Relaxed structures: amorphous As60Te40

A learned potential made each cell by melting and quenching, and set its density. DFT then relaxed only the atoms.

A cell of the glass (48 As and 32 Te atoms), relaxed in r2SCAN-D3:
80
Lattice="13.4761 0 0 0 13.4761 0 0 0 13.4761" pbc="T T T"
As 10.107 5.825 0.518
Te 9.302 12.853 0.629
As 5.735 1.216 0.67
As 4.394 4.194 0.851
As 11.291 2.372 1.197
As 7.697 2.633 1.19
As 4.135 11.633 1.224
As 3.496 9.27 1.491
As 0.631 13.152 1.547
As 2.448 1.357 1.849
As 6.627 4.821 1.775
Te 13.059 4.133 2.002
As 9.71 9.109 1.962
Te 2.797 5.905 2.065
As 11.796 10.453 2.153
As 8.262 11.105 2.33
Te 13.47 8.449 2.359
Te 5.7 8.618 2.799
As 5.971 0.252 2.92
As 1.985 9.845 3.385
As 3.579 13.248 3.435
As 1.061 2.581 3.557
Te 12.899 0.546 3.776
As 11.271 6.559 4.007
As 4.383 6.671 4.025
Te 6.349 2.53 4.165
Te 9.587 4.495 4.189
As 9.742 8.542 4.409
Te 9.393 12.142 4.493
As 11.367 10.434 4.605
As 2.439 7.966 4.958
Te 5.452 10.721 5.262
Te 7.524 5.779 5.491
Te 3.956 1.41 5.84
Te 2.854 4.72 6.003
As 11.845 6.23 6.4
Te 0.88 11.917 6.461
As 0.154 4.456 6.71
Te 13.114 8.473 6.658
As 3.591 9.339 6.69
As 1.304 0.955 6.893
Te 12.076 2.172 6.891
As 5.208 7.503 7.185
Te 5.159 12.77 7.199
As 8.747 0.575 7.364
As 9.885 10.629 7.738
Te 8.863 6.539 7.856
As 10.879 12.899 7.974
Te 9.595 2.933 8.229
As 3.778 5.788 8.233
As 5.682 4.169 8.548
Te 1.359 8.262 8.883
As 7.798 11.008 9.036
As 1.823 0.791 9.28
Te 0.693 4.843 9.333
Te 1.04 11.531 9.284
Te 5.922 8.068 9.645
Te 11.564 9.703 9.608
As 7.918 13.418 9.603
As 7.205 5.707 9.76
As 13.464 2.246 9.939
As 10.302 0.029 10.327
As 9.62 8.116 10.59
Te 4.661 3.199 10.786
As 4.682 11.219 11.243
As 8.478 10.253 11.296
Te 3.362 8.817 11.392
As 10.66 11.382 11.589
Te 8.427 2.847 12.094
Te 1.854 6.014 12.146
As 4.415 5.431 12.159
Te 0.941 2.616 12.388
Te 11.355 7.58 12.478
Te 1.185 10.354 12.544
As 10.792 3.781 12.646
As 2.912 12.322 12.643
As 7.071 13.143 12.742
As 12.724 0.834 13.297
Te 7.65 6.395 13.296
As 6.093 10.937 13.289

A cell of the glass (48 As and 32 Te atoms), relaxed in r2SCAN-D3:
80
Lattice="13.4761 0 0 0 13.4761 0 0 0 13.4761" pbc="T T T"
As 7.214 8.923 0.231
Te 7.844 12.861 0.76
Te 4.849 1.038 0.932
As 12.184 2.695 0.91
Te 11.038 6.879 1.036
Te 2.134 1.844 1.12
Te 9.571 2.554 1.094
As 0.125 9.464 1.324
As 6.162 10.916 1.367
As 6.06 3.254 1.491
Te 2.762 9.439 1.753
Te 10.284 11.887 1.929
Te 1.444 5.871 2.171
As 4.062 4.313 2.525
As 12.987 7.48 2.718
As 9.324 8.092 2.719
As 12.817 1.123 2.754
Te 5.181 6.672 2.771
Te 7.831 5.753 2.901
Te 13.185 11.204 3.222
As 7.066 10.333 3.562
Te 10.481 0.541 3.861
As 2.766 11.165 4.029
As 0.237 2.879 4.303
As 7.61 12.556 4.448
As 5.295 13.427 4.492
As 2.459 1.758 4.731
Te 10.808 8.124 4.779
As 3.943 3.741 4.939
Te 4.887 9.713 4.918
As 1.055 9.804 5.147
Te 6.17 2.324 5.187
Te 7.66 5.49 5.826
Te 10.518 3.248 5.98
Te 0.905 5.635 5.97
As 12.781 1.957 6.379
As 7.392 11.504 6.69
Te 8.406 7.92 6.844
As 5.058 12.382 6.789
Te 0.073 11.4 7.001
Te 2.492 1.884 7.41
As 2.718 8.631 7.482
As 4.591 7.034 7.594
As 0.543 3.673 7.675
As 0.636 7.397 7.936
Te 8.197 0.065 8.151
As 5.708 0.941 8.154
As 6.187 8.811 8.176
As 2.267 11.959 8.387
As 9.671 3.044 8.486
Te 6.018 4.288 9.196
Te 10.748 5.307 9.251
As 11.361 1.395 9.375
Te 9.82 10.209 9.408
As 2.897 9.88 9.605
Te 1.189 5.87 9.987
As 4.729 6.451 10.021
As 0.974 13.096 10.16
As 6.924 7.657 10.266
Te 5.12 12.84 10.254
As 0.598 9.538 10.413
As 12.929 2.749 10.741
As 3.296 2.734 10.784
As 8.109 11.222 11.122
As 5.743 2.804 11.345
As 2.994 0.373 11.371
Te 10.579 8.411 11.434
As 10.275 0.714 11.495
As 11.357 4.424 11.613
As 6.116 9.565 11.56
As 0.911 7.642 11.941
As 9.342 2.968 11.97
As 0.497 11.417 11.989
As 12.518 1.058 12.523
Te 3.367 7.725 12.752
Te 2.235 4.032 12.9
As 5.575 4.706 12.967
Te 7.965 5.79 13.012
As 9.308 10.104 13.004
Te 2.822 11.7 13.332

A cell of the glass (48 As and 32 Te atoms), relaxed in r2SCAN-D3:
80
Lattice="13.4761 0 0 0 13.4761 0 0 0 13.4761" pbc="T T T"
As 10.425 4.788 0.2
As 12.913 4.904 0.234
Te 4.14 7.464 0.398
As 12.94 2.446 0.564
Te 1.429 10.111 0.578
As 9.954 10.886 0.696
Te 2.882 4.036 1.187
As 6.251 10.447 1.174
Te 6.022 1.755 1.438
Te 6.681 7.837 1.717
Te 6.39 4.501 1.792
Te 11.359 12.8 1.995
Te 3.226 12.906 2.245
As 9.278 2.298 2.362
As 12.311 8.559 2.474
As 13.203 5.148 2.707
As 0.941 7.299 2.929
As 11.12 6.433 3.101
As 8.387 4.34 3.473
As 8.495 11.009 3.491
As 4.637 1.227 3.615
As 2.792 2.902 3.576
Te 11.523 2.207 3.806
As 9.259 8.703 3.813
As 8.121 0.909 4.083
Te 3.739 8.838 4.256
As 7.154 7.596 4.396
Te 2.623 11.369 4.441
As 10.647 11.907 4.386
Te 3.89 5.163 4.49
As 12.675 9.58 4.745
As 6.529 11.515 4.875
As 7.117 2.949 5.141
As 0.403 7.472 5.362
Te 0.333 0.169 5.542
As 10.143 0.632 5.487
As 11.598 6.405 5.509
As 5.92 9.282 5.691
As 10.649 8.695 5.892
As 0.58 2.751 6.096
As 2.452 5.223 6.743
Te 8.945 3.158 7.029
Te 7.822 12.218 7.127
As 2.812 2.786 7.181
Te 8.543 5.904 7.22
As 2.026 10.479 7.581
As 1.754 13.004 7.655
Te 6.023 0.719 7.775
Te 4.473 6.587 7.866
Te 12.29 3.193 8.006
As 12.438 11.051 8.472
Te 4.444 10.605 8.592
As 0.826 6.223 9.282
Te 7.18 8.332 9.346
As 4.209 13.091 9.341
As 13.397 13.194 9.288
Te 9.873 13.343 9.537
As 0.821 9.891 9.646
Te 2.406 2.655 9.788
As 8.303 6.083 9.78
Te 11.871 7.207 9.79
As 10.443 10.867 9.896
Te 6.175 4.261 10.026
As 0.16 3.968 10.086
As 4.675 6.699 10.485
As 1.447 11.97 10.838
As 7.357 11.766 11.309
As 10.279 3.839 11.361
Te 2.244 6.462 11.521
Te 7.848 2.793 11.715
Te 5.17 13.116 11.805
Te 11.554 1.591 11.956
As 11.522 10.552 12.182
As 12.186 8.098 12.303
As 6.995 9.565 12.439
As 0.064 11.892 12.849
As 4.542 9.905 12.899
Te 1.921 1.972 13.163
Te 9.846 7.315 13.2
Te 8.506 12.91 13.391

A cell of the glass (48 As and 32 Te atoms), relaxed in r2SCAN-D3:
80
Lattice="13.4761 0 0 0 13.4761 0 0 0 13.4761" pbc="T T T"
Te 12.675 9.233 0.032
As 2.841 7.157 0.195
Te 12.619 6.358 0.262
Te 11.669 1.121 0.439
Te 0.007 3.203 0.524
As 12.85 12.244 0.747
As 6.588 6.321 0.874
As 3.154 11.348 1.004
Te 8.967 7.279 1.418
As 3.565 2.083 1.771
As 3.723 5.798 2.179
Te 4.719 13.205 2.189
Te 7.116 3.521 2.535
Te 8.433 12.717 2.457
As 1.292 5.638 2.852
Te 10.341 10.136 2.884
As 1.05 3.157 3.037
Te 1.742 10.548 3.061
As 0.164 12.666 3.053
Te 4.49 8.173 3.276
As 9.896 1.167 3.388
As 4.72 3.364 3.564
Te 11.613 7.893 4.126
As 11.987 11.484 4.432
As 8.26 2.568 4.718
Te 12.407 3.301 4.722
As 9.68 4.571 4.796
Te 7.817 6.514 4.819
Te 3.53 13.026 5.004
As 10.508 13.219 5.303
Te 1.536 5.989 5.431
Te 5.52 1.435 5.502
As 6.79 11.088 5.563
As 5.323 7.97 5.85
As 9.84 7.658 6.073
As 2.287 3.639 6.207
As 12.284 1.18 6.278
As 4.546 4.516 6.634
Te 8.936 10.096 6.737
As 4.729 10.197 6.744
Te 1.535 9.287 6.781
As 0.808 11.839 6.842
As 10.556 4.615 7.132
Te 7.279 13.059 7.108
As 3.904 6.777 7.4
As 10.336 2.152 7.503
As 12.632 8.603 7.737
Te 2.905 12.92 7.938
Te 12.173 11.156 8.473
Te 8.425 4.551 8.691
Te 7.984 7.298 8.707
Te 0.323 5.217 8.754
Te 5.111 3.692 9.066
Te 5.129 9.733 9.336
As 5.44 7.131 9.417
As 2.765 2.726 9.641
Te 13.204 0.935 9.868
As 10.887 2.184 9.978
As 12.976 7.424 9.96
As 9.287 0.275 10.104
As 5.575 0.24 10.349
As 1.835 8.148 10.319
As 7.457 1.786 10.902
As 12.72 12.093 10.945
As 1.381 4.352 11.003
As 1.645 11.677 11.236
As 3.006 6.183 11.372
As 3.671 1.361 11.494
As 10.915 5.625 11.78
Te 7.872 10.816 11.777
As 7.458 5.535 12.143
As 9.182 7.363 12.204
As 1.6 9.493 12.389
As 9.55 12.77 12.407
As 5.953 12.458 12.487
Te 9.331 3.86 12.975
Te 4.831 3.083 13.136
As 7.651 0.675 13.247
Te 5.21 8.348 13.289
As 1.618 12.987 13.362

A cell of the glass (48 As and 32 Te atoms), relaxed in r2SCAN-D3:
80
Lattice="13.4761 0 0 0 13.4761 0 0 0 13.4761" pbc="T T T"
As 3.932 7.19 0.077
Te 2.254 0.517 0.334
As 8.082 12.321 0.27
As 5.564 8.995 0.592
As 7.608 2.415 0.791
As 2.013 10.275 0.758
As 4.052 2.351 0.959
Te 1.194 5.175 0.99
Te 7.862 7.715 1.034
As 5.747 12.525 1.08
As 10.853 0.727 1.223
As 12.581 2.531 1.382
As 10.822 4.35 1.377
As 0.766 8.594 2.045
Te 11.987 11.966 1.98
As 5.952 1.244 2.202
As 2.644 6.968 2.208
As 9.07 3.331 2.765
As 3.065 3.325 3.022
Te 4.839 9.336 3.053
As 10.546 8.071 3.229
Te 5.344 4.606 3.346
As 5.96 11.656 3.427
As 10.015 1.148 3.514
Te 2.183 13.06 3.509
As 8.052 8.229 3.618
Te 11.337 5.482 3.723
Te 8.478 10.849 3.754
Te 1.297 9.69 4.411
As 3.59 1.507 4.688
Te 12.42 1.896 4.759
As 0.01 12.903 5.037
As 13.234 7.917 5.64
Te 10.854 9.151 5.592
Te 2.025 5.662 5.709
As 5.324 3.94 5.927
As 3.74 7.623 5.887
As 1.762 2.115 6.219
Te 7.116 0.19 6.528
Te 7.834 3.406 6.464
Te 3.646 12.036 6.553
Te 8.525 6.219 6.7
As 5.689 6.303 6.749
Te 11.216 5.137 6.965
As 9.687 0.036 7.077
As 1.348 13.339 7.165
Te 6.705 9.169 7.751
Te 0.415 8.738 8.033
As 3.082 8.676 8.021
As 9.512 11.245 8.084
As 1.473 5.22 8.245
Te 2.979 3.053 8.47
Te 12.693 1.962 8.707
As 4.493 11.475 9.01
Te 5.55 0.485 9.105
As 5.289 5.794 9.115
As 10.13 1.466 9.174
As 11.707 11.51 9.284
As 9.843 7.881 9.411
As 3.039 6.682 9.49
Te 11.277 5.702 9.707
As 8.316 12.376 9.922
As 6.061 7.995 9.983
Te 2.248 11.706 10.48
As 10.527 13.101 10.798
Te 11.366 9.466 10.941
As 13.408 0.925 11.059
As 5.579 3.226 11.131
As 2.456 0.876 11.159
As 8.189 7.373 11.214
Te 8.679 4.76 11.41
Te 3.07 3.797 11.545
Te 7.376 10.751 11.707
As 5.566 0.868 11.883
Te 12.607 3.092 12.228
As 8.006 0.907 12.339
As 2.346 8.678 12.336
Te 0.283 7.063 12.555
As 6.55 4.357 13.112
Te 13.37 11.385 13.115

A cell of the glass (48 As and 32 Te atoms), relaxed in r2SCAN-D3:
80
Lattice="13.4761 0 0 0 13.4761 0 0 0 13.4761" pbc="T T T"
Te 4.452 11.868 0.011
As 10.595 12.179 0.218
As 1.179 3.202 0.324
Te 13.433 6.919 0.306
Te 3.74 5.89 0.981
Te 0.766 12.947 0.971
Te 8.398 2.803 1.218
As 6.11 1.508 1.504
As 11.799 10.791 1.882
Te 3.105 0.63 1.96
Te 8.152 9.61 2.04
Te 11.369 4.656 2.068
As 11.224 0.945 2.917
As 4.613 9.537 2.932
As 9.075 13.24 3.103
As 12.914 12.584 3.182
Te 2.055 10.024 3.35
As 9.901 10.929 3.435
As 3.852 3.896 3.706
As 7.987 3.348 3.765
Te 6.154 5.234 3.78
Te 2.559 6.205 3.826
Te 0.675 2.481 3.91
As 9.527 5.281 3.906
As 5.665 11.618 3.862
As 12.828 4.741 4.262
As 11.188 7.875 4.832
As 3.698 12.743 4.925
Te 10.103 0.828 5.265
As 4.71 8.495 5.263
Te 5.438 1.221 5.372
Te 8.658 8.27 5.541
As 10.863 4.344 5.794
As 11.955 10.055 5.759
As 2.516 9.503 5.922
As 3.924 3.344 6.134
As 6.069 10.449 6.079
As 1.786 2.064 6.263
Te 2.205 6.016 6.796
As 11.753 6.443 6.761
As 9.702 10.413 6.75
As 3.914 11.334 6.97
Te 5.974 6.212 7.172
As 0.612 3.975 7.305
As 12.874 9.166 7.923
As 11.828 12.629 8.038
Te 6.294 0.002 8.127
Te 7.848 4.3 8.099
As 9.891 6.973 8.331
As 12.196 1.588 8.482
Te 0.518 11.387 8.759
As 10.59 9.398 8.882
Te 3.726 0.325 8.979
As 5.456 7.872 9.191
As 1.383 3.783 9.664
Te 3.911 3.092 9.819
Te 10.04 1.479 9.949
Te 11.379 5.539 9.977
As 10.354 12.278 10.039
Te 1.696 7.801 10.058
As 0.51 1.535 10.204
Te 7.242 11.412 10.19
As 7.608 7.526 10.349
As 7.28 5.06 10.566
As 3.946 6.586 10.711
Te 4.729 10.526 10.928
As 12.299 9.481 11.344
Te 6.547 1.405 11.521
As 12.119 11.932 11.788
Te 9.499 4.708 11.883
Te 12.629 2.514 12.228
As 1.035 8.917 12.429
As 4.355 8.113 12.63
As 1.802 5.349 12.79
Te 6.882 7.504 12.893
As 3.043 1.737 12.954
Te 10.602 8.379 12.989
As 8.95 10.423 13.095
As 5.185 3.003 13.198
As 6.782 13.118 13.449
